Relaxed structures from a DFT study of an O vacancy near the interface of amorphous Al2O3 on amorphous In3GaZn2O8

They can include metastable forms and reference structures, such as a clean host or a free molecule. Learned potentials proposed many of the starting structures, and made any amorphous part.

A periodic cell (Al52Ga10In30O157Zn20, charge +2), relaxed in HSE06:
269
Lattice="11 0 0 0 11 0 0 0 26.1985" pbc="T T T"
In 9.121 3.123 0.243
O 7.642 9.428 0.284
O 0.233 9.963 0.286
O 5.396 7.153 0.415
In 2.501 3.529 0.802
Zn 3.788 0.186 0.893
O 6.052 3.319 0.877
O 9.222 4.989 0.892
Ga 5.599 5.256 0.886
O 1.236 7.495 0.984
In 3.359 7.393 1.068
In 9.453 8.857 1.095
Zn 7.671 0.236 1.286
O 3.765 5.104 1.348
In 0.123 5.757 1.313
O 9.047 1.816 1.819
O 3.246 9.529 1.796
Zn 0.052 1.935 1.954
O 3.376 1.926 1.977
Zn 1.31 9.8 1.987
O 5.985 0.195 2.288
O 0.894 3.729 2.288
O 9.469 7.216 2.32
In 5.516 2.191 2.596
Zn 8.384 5.501 2.583
O 6.46 5.656 2.59
O 8.807 10.244 2.671
O 1.004 0.557 2.853
O 3.863 7.119 3.107
Zn 4.157 5.105 3.391
O 0.59 6.301 3.528
Ga 2.499 1.396 3.598
Zn 8.88 2.584 3.603
O 0.188 9.201 3.617
In 4.164 9.234 3.658
Ga 10.101 10.701 3.925
O 7.152 1.883 3.981
O 4.824 3.444 4.047
O 9.396 4.388 3.967
Ga 10.209 7.491 4.051
O 6.103 8.85 4.125
In 7.114 10.651 4.196
O 3.675 0.192 4.345
In 0.658 4.276 4.309
Zn 2.277 6.93 4.293
In 6.461 6.824 4.526
O 10.064 1.383 4.635
O 2.684 5.119 4.808
O 1.839 2.47 4.943
O 8.542 7.074 4.965
O 2.891 8.521 5.242
Zn 1.153 9.316 5.393
O 8.936 10.149 5.483
In 6.273 2.871 5.587
O 6.855 4.952 5.625
O 10.837 7.919 5.85
In 8.958 4.896 6.033
O 6.433 0.429 6.067
Zn 4.388 0.452 6.11
O 0.112 4.767 6.247
O 5.177 6.888 6.201
In 3.043 3.852 6.319
In 9.118 1.045 6.527
Zn 1.157 1.5 6.567
O 4.508 2.363 6.59
O 8.073 2.925 6.759
In 8.935 8.304 6.819
O 1.113 10.555 6.823
Zn 0.378 6.466 7.095
In 3.892 8.149 7.128
Zn 5.859 5.441 7.28
O 10.589 2.038 7.487
O 9.348 6.3 7.619
O 4.347 10.185 7.598
O 2.115 2.733 7.821
O 1.788 7.677 7.868
O 7.226 8.69 7.902
O 4.149 4.685 8.053
In 6.475 10.697 8.066
Ga 0.931 9.399 8.217
O 8.383 0.535 8.449
In 4.016 2.478 8.715
O 10.188 9.01 8.712
In 7.755 2.78 8.874
O 6.795 4.821 8.902
O 5.964 1.684 8.959
In 0.335 2.957 9.152
O 4.428 7.903 9.182
Zn 8.631 5.555 9.263
O 9.406 3.807 9.765
Zn 2.187 7.479 9.84
In 6.568 8.052 9.793
O 1.84 9.584 9.814
In 3.984 10.005 9.83
O 3.335 0.962 9.956
In 4.735 5.254 10.018
O 6.104 10.07 10.148
In 9.221 0.149 10.298
O 10.92 1.235 10.33
Ga 10.099 8.053 10.327
O 1.718 3.801 10.43
O 8.47 7.164 10.402
Zn 1.592 0.414 10.661
O 4.535 3.288 10.694
O 0.454 6.905 10.662
Zn 5.899 1.719 10.953
O 7.935 1.73 10.958
O 3.153 6.336 11.061
O 5.969 6.494 11.147
O 9.788 9.516 11.504
Ga 2.917 2.888 11.595
In 1.338 5.368 11.897
In 9.15 3.038 11.989
O 3.728 9.535 11.977
Zn 7.803 6.486 12.191
O 2.087 1.394 12.3
In 4.468 7.483 12.293
O 10.776 4.058 12.557
O 5.319 1.232 12.692
O 7.942 4.639 12.732
O 6.206 8.553 12.759
Zn 5.509 10.343 12.753
O 2.85 4.191 12.871
Ga 9.914 9.005 13.303
O 10.026 1.467 13.365
O 8.681 7.631 13.54
Ga 0.859 1.505 13.633
In 2.467 9.497 13.629
O 0.619 8.437 13.71
O 3.394 7.586 13.996
O 0.895 5.731 14.059
Ga 5.894 2.015 14.219
O 5.596 3.867 14.252
Al 7.35 4.245 14.324
Al 10.988 4.276 14.28
Zn 3.785 4.484 14.429
O 7.7 2.478 14.473
O 1.351 10.989 14.546
In 7.138 8.628 14.6
O 6.373 10.582 14.654
O 0.945 2.912 14.816
O 9.405 9.995 14.818
Al 0.767 7.176 14.954
In 9.166 1.157 15.262
O 9.571 4.489 15.354
O 7.279 5.681 15.44
O 3.139 9.483 15.681
Al 3.66 7.739 15.83
O 4.063 5.877 15.899
O 10.22 7.327 15.851
O 5.642 7.758 15.949
O 5.258 1.651 15.969
Al 8.956 6.091 16.013
O 1.954 7.043 16.212
Al 1.878 10.596 16.243
Al 6.156 0.149 16.284
O 3.055 3.654 16.307
Al 9.781 9.024 16.284
Al 5.747 5.954 16.452
Al 1.331 2.767 16.583
O 8.095 8.502 16.619
Al 2.431 5.368 16.701
O 7.83 0.491 16.792
O 2.148 1.226 16.803
O 10.476 2.13 16.877
O 0.317 9.752 16.9
Al 4.548 2.944 16.994
O 0.729 4.511 16.979
Al 9.794 3.784 17.189
O 5.707 4.282 17.285
O 5.52 9.947 17.37
Al 6.524 8.385 17.477
O 8.901 5.359 17.639
O 8.066 3.024 17.678
O 3.914 7.862 17.942
O 6.619 6.513 18.011
Al 7.283 4.563 18.075
O 2.59 10.338 18.145
Al 7.863 1.396 18.308
Al 4.108 9.543 18.343
O 2.59 5.497 18.449
O 4.175 2.095 18.489
Al 2.525 1.232 18.64
O 1.475 2.747 18.611
Al 0.87 9.677 18.619
Al 1.09 4.593 18.92
O 10.257 3.693 19.029
Al 10.827 1.98 19.098
Al 2.821 7.096 19.105
O 6.439 0.821 19.206
O 6.814 8.719 19.218
O 0.781 0.376 19.294
O 9.289 1.018 19.267
O 0.004 5.984 19.344
O 1.418 8.151 19.333
O 10.19 9.236 19.315
Al 7.201 7.049 19.688
O 7.598 4.707 19.829
Al 9.432 5.199 19.751
Al 4.981 1.681 20.024
Al 10.654 7.6 19.96
O 8.888 6.925 20.107
O 4.49 9.761 20.059
Al 6.297 10.162 20.249
Al 9.479 10.556 20.238
O 3.109 1.073 20.501
O 3.491 6.833 20.747
O 1.682 4.59 20.753
O 6.013 6.421 20.862
O 0.316 2.082 20.981
O 5.797 3.019 21.009
O 7.951 10.379 21.026
Al 1.085 0.508 21.078
Al 6.386 4.698 21.156
O 5.47 0.566 21.448
O 9.923 4.581 21.491
Al 0.48 3.645 21.585
O 1.957 10.096 21.578
Al 3.716 10.614 21.573
Al 4.89 7.635 21.665
O 0.082 7.652 21.709
O 10.507 10.708 21.674
Al 2.814 5.521 21.78
O 6.132 8.923 21.858
Al 6.422 1.869 22.322
Al 1.698 8.442 22.354
O 4.045 4.562 22.529
O 3.589 8.756 22.545
O 8.115 2.407 22.578
Al 7.482 9.71 22.57
Al 0.174 6.052 22.668
O 7.194 4.941 22.785
Al 8.874 4.24 22.938
O 1.894 6.631 22.87
O 0.78 4.319 23.167
Al 10.335 9.933 23.223
O 8.869 8.902 23.324
O 3.877 0.315 23.414
O 5.021 6.935 23.38
O 7.013 0.176 23.532
O 9.625 5.947 23.561
O 5.666 2.526 23.838
O 1.198 1.731 23.948
O 0.777 9.125 23.852
Al 8.682 1.507 24.008
Al 4.466 3.857 24.014
Al 6.333 5.968 23.975
Al 4.044 8.197 24.154
O 9.958 0.282 24.334
O 9.646 3.231 24.295
Al 9.062 7.401 24.32
Al 5.383 10.926 24.316
Al 2.846 1.334 24.442
Al 0.501 3.318 24.632
O 7.391 7.12 24.82
O 5.35 9.231 24.819
O 3.385 2.941 25.063
O 5.545 4.849 25.085
O 2.759 8.099 25.303
Al 0.504 0.535 25.407
O 7.769 1.811 25.526
Al 6.073 2.324 25.602
O 10.208 7.741 25.578
Al 0.942 8.423 25.576
O 2.28 0.387 25.794
O 5.19 0.813 25.819
O 1.029 4.52 25.885
Al 6.479 8.307 25.859
O 0.054 2.08 26.174

A periodic cell (Al52Ga10In30O157Zn20, charge +1, net moment 1 μB), relaxed in HSE06:
269
Lattice="11 0 0 0 11 0 0 0 26.1985" pbc="T T T"
O 7.56 9.446 0.208
In 8.202 3.482 0.434
O 0.188 10.044 0.426
Zn 3.463 0.297 0.625
O 5.523 7.194 0.617
In 2.598 3.723 0.655
Zn 6.896 0.176 0.811
O 9.281 5.109 1.024
Ga 5.745 5.311 1.048
O 5.979 3.104 1.104
In 3.455 7.445 1.097
O 1.298 7.695 1.131
In 9.352 9.041 1.119
O 3.879 5.206 1.402
In 0.144 5.946 1.46
O 9.183 2.215 1.72
Zn 0.039 2.474 1.742
O 3.233 9.658 1.714
O 3.241 1.95 1.839
Zn 1.333 9.625 2.083
O 1.086 4 2.304
O 5.848 0.046 2.436
O 9.511 7.426 2.372
O 0.84 0.785 2.604
O 8.828 10.45 2.621
In 5.326 2.042 2.745
O 6.552 5.642 2.731
Zn 8.49 5.674 2.728
O 3.906 7.251 3.139
Zn 4.114 5.131 3.42
Ga 10.302 0.06 3.525
Ga 2.348 1.513 3.479
In 4.283 9.441 3.542
Zn 8.845 2.669 3.568
O 0.592 6.483 3.628
O 0.221 9.412 3.683
O 7.132 1.914 3.934
O 9.454 4.449 4.032
O 4.72 3.447 4.116
Ga 10.203 7.689 4.13
O 6.133 8.894 4.205
In 7.255 10.662 4.193
O 3.562 0.346 4.26
Zn 2.343 7.081 4.331
In 0.662 4.419 4.353
O 10.005 1.447 4.636
In 6.434 6.872 4.589
O 1.765 2.553 4.89
O 2.687 5.242 4.851
O 8.546 7.109 4.974
O 2.944 8.704 5.22
Zn 1.171 9.446 5.436
In 6.284 2.856 5.595
O 8.809 10.143 5.637
O 6.847 4.966 5.663
O 10.829 8.056 5.909
Zn 4.322 0.487 6.048
O 6.342 0.477 6.01
In 8.954 4.924 6.075
In 3.08 3.883 6.279
O 0.115 4.836 6.311
O 5.145 6.9 6.254
In 9.142 1.018 6.523
Zn 1.142 1.577 6.543
O 4.494 2.383 6.598
O 8.08 2.92 6.755
In 8.879 8.374 6.859
O 1.123 10.644 6.896
Zn 0.357 6.552 7.1
In 3.891 8.233 7.118
Zn 5.848 5.441 7.308
O 10.571 2.073 7.481
O 9.316 6.369 7.639
O 4.313 10.262 7.598
O 2.108 2.791 7.785
O 1.78 7.741 7.869
O 7.158 8.711 7.963
In 6.441 10.732 8.016
O 4.148 4.687 8.079
Ga 0.913 9.443 8.246
O 8.356 0.542 8.445
In 3.998 2.488 8.703
O 10.168 9.074 8.778
O 5.947 1.69 8.94
In 7.761 2.764 8.864
O 6.797 4.8 8.918
In 0.333 2.979 9.135
O 4.371 7.986 9.209
Zn 8.609 5.572 9.268
O 9.405 3.822 9.755
Zn 2.223 7.485 9.828
In 3.955 10.051 9.849
In 6.533 8.106 9.857
O 1.816 9.605 9.851
O 3.283 1.004 9.967
In 4.759 5.203 10.04
O 6.069 10.134 10.184
In 9.222 0.107 10.266
O 10.881 1.261 10.329
O 1.729 3.765 10.431
O 8.463 7.176 10.422
Ga 10.107 8.043 10.352
Zn 1.538 0.415 10.665
O 4.553 3.249 10.707
O 0.475 6.897 10.657
Zn 5.916 1.652 10.935
O 7.939 1.702 10.935
O 3.157 6.303 11.056
O 5.962 6.484 11.135
O 9.796 9.503 11.533
Ga 2.928 2.828 11.582
In 9.167 3.003 11.947
In 1.348 5.33 11.89
O 3.713 9.504 12.007
Zn 7.806 6.437 12.182
O 2.086 1.343 12.306
In 4.446 7.449 12.296
O 10.778 4.029 12.543
O 5.331 1.193 12.692
O 7.927 4.586 12.703
O 6.197 8.507 12.737
Zn 5.504 10.303 12.765
O 2.863 4.144 12.857
O 10.014 1.41 13.325
Ga 9.902 8.969 13.32
O 8.67 7.59 13.544
Ga 0.839 1.441 13.613
In 2.451 9.431 13.647
O 0.604 8.377 13.739
O 3.38 7.516 14.015
O 0.896 5.671 14.066
Ga 5.89 1.99 14.214
O 5.61 3.838 14.284
Al 7.398 4.202 14.326
Al 10.975 4.219 14.275
Zn 3.78 4.447 14.421
O 7.694 2.424 14.466
O 1.332 10.931 14.549
In 7.097 8.527 14.604
O 6.33 10.467 14.679
O 0.94 2.845 14.782
O 9.413 9.956 14.832
Al 0.744 7.106 14.973
In 9.166 1.116 15.236
O 9.502 4.442 15.274
O 7.261 5.673 15.399
O 3.075 9.386 15.72
O 5.253 1.573 15.948
O 4.024 5.786 15.93
O 10.197 7.277 15.864
Al 3.621 7.636 15.857
Al 8.938 6.025 15.995
O 5.609 7.687 15.964
Al 1.827 10.524 16.244
Al 6.145 0.066 16.3
O 3.022 3.554 16.297
O 1.907 6.93 16.256
Al 9.757 8.977 16.293
Al 5.735 5.874 16.433
Al 1.263 2.668 16.56
O 8.075 8.462 16.625
Al 2.339 5.221 16.715
O 7.827 0.429 16.771
O 2.1 1.138 16.834
O 10.412 2.075 16.781
Al 4.56 2.899 16.943
O 0.653 4.394 16.92
O 0.286 9.714 16.939
Al 9.809 3.73 17.225
O 5.732 4.214 17.255
O 5.504 9.855 17.413
Al 6.534 8.284 17.502
O 8.892 5.29 17.608
O 8.057 2.963 17.767
O 3.834 7.755 17.898
O 6.596 6.444 17.991
Al 7.28 4.512 18.12
O 2.595 10.274 18.209
Al 7.912 1.308 18.292
Al 4.076 9.412 18.333
O 4.219 2.067 18.438
O 2.496 5.328 18.476
Al 2.56 1.169 18.644
O 1.443 2.637 18.645
Al 0.833 9.649 18.662
Al 2.676 6.981 18.98
O 6.482 0.668 19.146
O 10.239 3.635 19.062
Al 1.103 4.389 19.185
O 9.309 0.938 19.303
Al 10.832 1.94 19.302
O 1.349 8.084 19.302
O 6.815 8.581 19.256
O 10.175 9.174 19.357
O 0.805 0.277 19.464
O 0.115 5.833 19.645
Al 7.21 6.847 19.709
Al 5.098 1.631 19.936
O 7.499 4.806 19.88
Al 9.444 5.098 19.925
Al 10.647 7.529 20.017
O 8.929 6.869 20.059
O 4.488 9.42 20.137
Al 6.385 10.054 20.245
Al 9.502 10.482 20.289
O 3.315 0.977 20.376
O 3.395 6.771 20.581
O 1.867 4.198 20.941
O 5.926 6.444 20.891
O 0.278 2.073 21.016
O 5.944 2.88 20.963
O 7.979 10.268 21.068
Al 1.01 0.44 21.282
Al 6.145 4.682 21.332
Al 4.789 7.8 21.277
O 5.556 0.437 21.352
Al 3.851 10.628 21.433
O 9.811 4.654 21.618
Al 2.935 5.421 21.65
O 2.096 9.994 21.733
O 0.074 7.605 21.772
O 10.488 10.606 21.761
O 6.109 8.847 21.933
Al 1.321 2.92 22.134
O 4.407 4.59 22.217
Al 6.506 1.724 22.31
Al 1.736 8.13 22.297
Al 0.083 5.698 22.51
O 3.566 8.22 22.596
Al 7.483 9.608 22.622
O 8.163 2.318 22.72
O 1.814 6.289 22.733
O 1.574 1.222 22.856
O 7.176 4.864 22.858
Al 8.829 4.132 22.999
O 0.625 3.973 23.347
O 3.965 10.831 23.261
O 8.922 8.892 23.399
Al 10.322 9.967 23.356
O 6.988 0.079 23.542
Al 4.049 3.367 23.495
Al 2.253 10.792 23.632
O 5.517 2.348 23.676
O 9.765 5.841 23.748
O 0.937 9.309 23.876
O 4.957 6.415 24.14
Al 4.108 7.881 24.223
Al 8.614 1.575 24.273
Al 6.505 5.743 24.254
Al 5.368 10.806 24.316
Al 9.184 7.349 24.359
O 10.011 0.386 24.472
O 9.372 3.315 24.637
O 7.509 7.12 24.819
O 5.34 9.091 24.797
Al 0.111 3.759 25.001
O 2.116 0.17 25.346
O 3.957 3.317 25.289
O 2.748 8.062 25.32
O 7.458 1.733 25.624
Al 5.62 2.499 25.579
O 6.599 4.649 25.633
O 10.288 7.888 25.59
Al 0.423 0.558 25.669
Al 0.997 8.498 25.678
O 5.124 0.707 25.827
Al 6.497 8.209 25.803
O 0.519 2.279 25.982
O 1.029 4.892 25.984

A periodic cell (Al52Ga10In30O157Zn20), relaxed in HSE06:
269
Lattice="11 0 0 0 11 0 0 0 26.1985" pbc="T T T"
O 7.573 9.478 0.208
O 0.294 10.075 0.317
In 8.268 3.497 0.45
Zn 3.513 0.353 0.646
O 5.555 7.251 0.63
In 2.665 3.792 0.665
Zn 6.932 0.215 0.789
O 6.114 3.126 1.133
O 9.325 5.129 1.054
Ga 5.8 5.38 1.05
In 3.48 7.492 1.074
O 1.316 7.723 1.119
In 9.377 9.06 1.103
O 3.941 5.255 1.443
In 0.169 5.991 1.439
Zn 0.098 2.497 1.696
O 3.27 9.71 1.7
O 9.241 2.241 1.757
O 3.311 2.011 1.868
Zn 1.357 9.652 2.018
O 1.131 4.032 2.29
O 5.894 0.082 2.434
O 9.515 7.466 2.406
O 0.895 0.818 2.583
O 8.884 10.47 2.607
In 5.394 2.084 2.749
Zn 8.526 5.702 2.744
O 6.585 5.69 2.754
O 3.92 7.314 3.126
Zn 4.171 5.165 3.433
Ga 10.361 0.097 3.491
Ga 2.395 1.541 3.474
In 4.312 9.465 3.532
Zn 8.9 2.685 3.59
O 0.621 6.511 3.628
O 0.276 9.443 3.666
O 7.186 1.926 3.961
O 9.491 4.471 4.048
O 4.776 3.474 4.134
Ga 10.237 7.726 4.133
O 6.162 8.922 4.211
In 7.295 10.681 4.186
O 3.577 0.352 4.271
In 0.701 4.45 4.334
Zn 2.37 7.111 4.315
In 6.48 6.904 4.604
O 10.058 1.443 4.65
O 2.732 5.27 4.848
O 1.802 2.579 4.885
O 8.583 7.129 5.004
O 2.977 8.718 5.236
Zn 1.213 9.481 5.419
In 6.317 2.868 5.611
O 8.821 10.148 5.65
O 6.889 4.98 5.679
O 10.866 8.088 5.911
Zn 4.352 0.493 6.049
O 6.367 0.487 6.017
In 8.995 4.933 6.085
In 3.106 3.896 6.272
O 0.162 4.85 6.303
O 5.187 6.915 6.263
In 9.169 1.018 6.526
Zn 1.162 1.597 6.528
O 4.516 2.391 6.601
O 8.112 2.924 6.766
In 8.91 8.381 6.87
O 1.149 10.66 6.899
Zn 0.394 6.567 7.086
In 3.916 8.238 7.12
Zn 5.879 5.45 7.313
O 10.595 2.085 7.476
O 4.34 10.267 7.603
O 9.36 6.371 7.65
O 2.13 2.804 7.782
O 1.809 7.743 7.872
O 7.189 8.714 7.981
In 6.467 10.733 8.018
O 4.174 4.697 8.075
Ga 0.936 9.445 8.235
O 8.382 0.545 8.451
In 4.016 2.488 8.699
O 10.194 9.068 8.774
O 5.967 1.694 8.943
In 7.783 2.764 8.873
O 6.822 4.799 8.924
In 0.351 2.976 9.137
O 4.397 7.987 9.214
Zn 8.635 5.569 9.27
O 9.429 3.82 9.762
Zn 2.232 7.479 9.832
O 1.834 9.599 9.846
In 3.975 10.05 9.848
In 6.553 8.113 9.874
O 3.299 1.002 9.96
In 4.773 5.201 10.04
O 6.088 10.143 10.184
In 9.232 0.107 10.279
O 10.899 1.25 10.319
Ga 10.124 8.038 10.349
O 1.738 3.761 10.439
O 8.479 7.171 10.424
Zn 1.555 0.406 10.656
O 4.561 3.247 10.704
O 0.487 6.889 10.662
Zn 5.928 1.648 10.938
O 7.951 1.702 10.937
O 3.166 6.294 11.054
O 5.976 6.477 11.136
O 9.799 9.495 11.53
Ga 2.938 2.821 11.586
In 1.351 5.315 11.905
In 9.18 2.991 11.964
O 3.718 9.5 12.001
Zn 7.816 6.415 12.179
O 2.093 1.331 12.297
In 4.457 7.444 12.29
O 10.795 3.996 12.573
O 5.333 1.198 12.694
O 7.931 4.568 12.69
O 6.206 8.513 12.717
Zn 5.495 10.306 12.776
O 2.877 4.133 12.863
O 10.003 1.358 13.308
Ga 9.894 8.958 13.319
O 8.663 7.578 13.539
Ga 0.829 1.41 13.592
In 2.448 9.412 13.637
O 0.596 8.361 13.721
O 3.384 7.5 14
O 0.889 5.664 14.054
Ga 5.893 1.995 14.22
O 5.64 3.838 14.278
Al 7.447 4.192 14.336
Al 10.985 4.206 14.319
Zn 3.807 4.433 14.422
O 7.704 2.399 14.455
O 1.328 10.907 14.535
In 7.083 8.511 14.601
O 6.306 10.448 14.677
O 0.924 2.794 14.77
O 9.396 9.935 14.833
Al 0.733 7.098 14.963
In 9.161 1.089 15.238
O 9.435 4.431 15.219
O 7.239 5.683 15.38
O 3.077 9.373 15.698
O 5.239 1.567 15.948
O 4.013 5.772 15.919
O 10.188 7.263 15.851
Al 3.617 7.624 15.852
Al 8.909 6.032 15.979
O 5.598 7.675 15.954
O 1.904 6.924 16.232
Al 1.829 10.505 16.238
Al 6.117 0.05 16.297
O 3.013 3.54 16.284
Al 9.75 8.96 16.298
Al 5.721 5.859 16.426
Al 1.267 2.656 16.548
O 8.067 8.43 16.619
Al 2.307 5.208 16.684
O 7.801 0.413 16.757
O 2.094 1.12 16.822
O 10.402 2.058 16.8
O 0.61 4.394 16.76
O 0.281 9.701 16.914
Al 4.535 2.879 16.964
Al 9.787 3.726 17.203
O 5.711 4.199 17.251
O 5.487 9.832 17.402
Al 6.52 8.269 17.502
O 8.866 5.276 17.574
O 8.034 2.948 17.746
O 3.831 7.73 17.886
O 6.576 6.427 17.983
Al 7.26 4.497 18.118
O 2.591 10.244 18.184
Al 7.861 1.294 18.281
Al 4.071 9.386 18.342
O 2.448 5.301 18.445
O 4.182 2.053 18.459
Al 2.522 1.143 18.649
O 1.429 2.66 18.585
Al 0.833 9.631 18.646
O 10.223 3.633 19.018
Al 2.667 6.951 18.966
O 6.435 0.664 19.134
Al 10.791 1.909 19.189
Al 1.103 4.364 19.233
O 1.306 8.021 19.186
O 9.271 0.907 19.255
O 6.792 8.567 19.253
O 10.167 9.17 19.325
O 0.794 0.296 19.37
O 0.102 5.798 19.637
Al 7.191 6.832 19.705
O 7.488 4.79 19.874
Al 9.427 5.084 19.912
Al 5.046 1.6 19.976
O 8.918 6.855 19.998
Al 10.643 7.51 19.962
O 4.482 9.402 20.132
Al 6.342 10.049 20.263
Al 9.468 10.465 20.259
O 3.266 0.944 20.394
O 3.401 6.741 20.56
O 0.212 2.054 20.905
O 5.91 6.43 20.891
O 5.903 2.879 20.984
O 1.869 4.185 20.95
O 7.953 10.261 21.047
Al 0.993 0.394 21.238
Al 4.774 7.798 21.27
O 5.532 0.425 21.355
Al 6.098 4.676 21.362
O 1.998 9.895 21.482
Al 3.719 10.537 21.473
O 9.804 4.674 21.613
Al 2.908 5.448 21.68
O 0.045 7.577 21.702
O 10.453 10.6 21.717
O 6.112 8.834 21.935
Al 1.146 2.945 22.053
Al 6.511 1.722 22.322
O 4.358 4.597 22.272
Al 1.657 8.256 22.35
Al 0.059 5.798 22.48
O 3.561 8.321 22.557
Al 7.483 9.619 22.615
O 8.188 2.334 22.696
O 1.803 6.347 22.734
O 1.408 1.27 22.779
O 7.162 4.894 22.861
Al 8.812 4.161 22.988
O 0.616 4.018 23.317
Al 10.357 9.967 23.322
O 3.94 10.983 23.257
O 8.916 8.929 23.415
O 6.982 0.102 23.52
Al 4.091 3.368 23.579
O 5.656 2.456 23.731
O 9.768 5.904 23.74
Al 2.79 1.217 23.806
O 0.776 9.044 23.855
O 4.97 6.5 24.123
Al 4.087 7.959 24.186
Al 8.664 1.609 24.25
Al 6.504 5.789 24.257
Al 5.367 10.841 24.292
O 10.045 0.406 24.418
Al 9.189 7.401 24.38
O 9.369 3.375 24.616
O 7.505 7.171 24.805
O 5.328 9.147 24.792
Al 0.118 3.815 24.974
O 2.233 0.515 25.334
O 2.762 8.069 25.327
O 4.131 3.478 25.401
Al 0.489 0.594 25.555
O 7.542 1.739 25.638
Al 5.727 2.56 25.599
Al 0.982 8.472 25.609
O 6.669 4.724 25.663
O 10.237 7.845 25.711
O 5.161 0.769 25.806
Al 6.498 8.26 25.781
O 0.441 2.317 25.935
O 1.07 4.915 25.971
